Relaxed structures: WMo15

In WMo15, every W atom was replaced by Ti or Ta. Each began in the structure of WMo15, and the atoms and the lattice relaxed within its symmetry.

WMo15 (Pm-3m), relaxed in vdW-DF3-opt2 (Quantum ESPRESSO):
{"group": "Pm-3m", "cell": {"a": 6.292}, "sites": [["Mo", "1b", 0.5, 0.5, 0.5], ["Mo", "3c", 0, 0.5, 0.5], ["Mo", "3d", 0, 0, 0.5], ["Mo", "8g", 0.2502, 0.2502, 0.2502], ["W", "1a", 0, 0, 0]]}

TaMo15 (Pm-3m), relaxed in PBEsol (our DFT code):
{"group": "Pm-3m", "cell": {"a": 6.273}, "sites": [["Mo", "1b", 0.5, 0.5, 0.5], ["Mo", "3c", 0, 0.5, 0.5], ["Mo", "3d", 0, 0, 0.5], ["Mo", "8g", 0.2514, 0.2514, 0.2514], ["Ta", "1a", 0, 0, 0]]}

TaMo15 (Pm-3m), relaxed in vdW-DF3-opt2 (Quantum ESPRESSO):
{"group": "Pm-3m", "cell": {"a": 6.305}, "sites": [["Mo", "1b", 0.5, 0.5, 0.5], ["Mo", "3c", 0, 0.5, 0.5], ["Mo", "3d", 0, 0, 0.5], ["Mo", "8g", 0.2513, 0.2513, 0.2513], ["Ta", "1a", 0, 0, 0]]}

TaMo15 (Pm-3m), relaxed in r2SCAN+SOC (our DFT code):
{"group": "Pm-3m", "cell": {"a": 6.317}, "sites": [["Mo", "1b", 0.5, 0.5, 0.5], ["Mo", "3c", 0, 0.5, 0.5], ["Mo", "3d", 0, 0, 0.5], ["Mo", "8g", 0.2514, 0.2514, 0.2514], ["Ta", "1a", 0, 0, 0]]}

TaMo15 (Pm-3m), relaxed in HSE06 (our DFT code):
{"group": "Pm-3m", "cell": {"a": 6.286}, "sites": [["Mo", "1b", 0.5, 0.5, 0.5], ["Mo", "3c", 0, 0.5, 0.5], ["Mo", "3d", 0, 0, 0.5], ["Mo", "8g", 0.2518, 0.2518, 0.2518], ["Ta", "1a", 0, 0, 0]]}
